Relaxed structures: P-6m2 TaN(10-10) on P-6m2 WC(10-10)

1 cell of TaN(10-10) on 1 of WC(10-10), with [0001] along [0001]; the film is strained by −0.9% and −1.7% in the plane and +0.6% along its normal. The learned potential PET-MAD placed the film on the substrate, for up to three pairs of terminations. DFT then relaxed up to 6 Å on each side of the interface, with the rest of the substrate held and the rest of the film rigid, and the same atoms of each slab alone.

The interface (5 C, 5 N, 5 Ta and 5 W atoms), relaxed in r2SCAN+rVV10:
20
Lattice="2.8329 0 0 0 2.9049 0 0 0 38.4" pbc="T T F"
W 2.83 2.905 7.608
C 1.413 1.452 8.334
W 2.831 1.453 10.039
C 1.411 0 10.895
W 0 0 12.569
C 1.416 1.453 13.408
W 0 1.453 15.085
C 1.417 0 15.932
W 0 0 17.628
C 1.416 1.452 18.276
N 2.832 2.904 19.929
Ta 1.416 1.451 20.526
N 2.832 1.451 22.304
Ta 1.415 2.903 23.145
N 2.832 2.903 24.855
Ta 1.415 1.451 25.709
N 2.829 1.449 27.397
Ta 1.417 2.903 28.253
N 2.83 2.905 29.94
Ta 1.416 1.452 30.801

The strained slab of P-6m2 TaN(10-10) alone (5 N and 5 Ta atoms), relaxed in r2SCAN+rVV10:
10
Lattice="2.8329 0 0 0 2.9049 0 0 0 24" pbc="T T F"
N 2.828 2.902 6.556
Ta 1.411 1.45 7.175
N 2.828 1.45 8.93
Ta 1.412 2.903 9.782
N 2.828 2.903 11.492
Ta 1.412 1.45 12.346
N 2.826 1.449 14.034
Ta 1.413 2.902 14.89
N 2.826 2.904 16.577
Ta 1.412 1.452 17.438
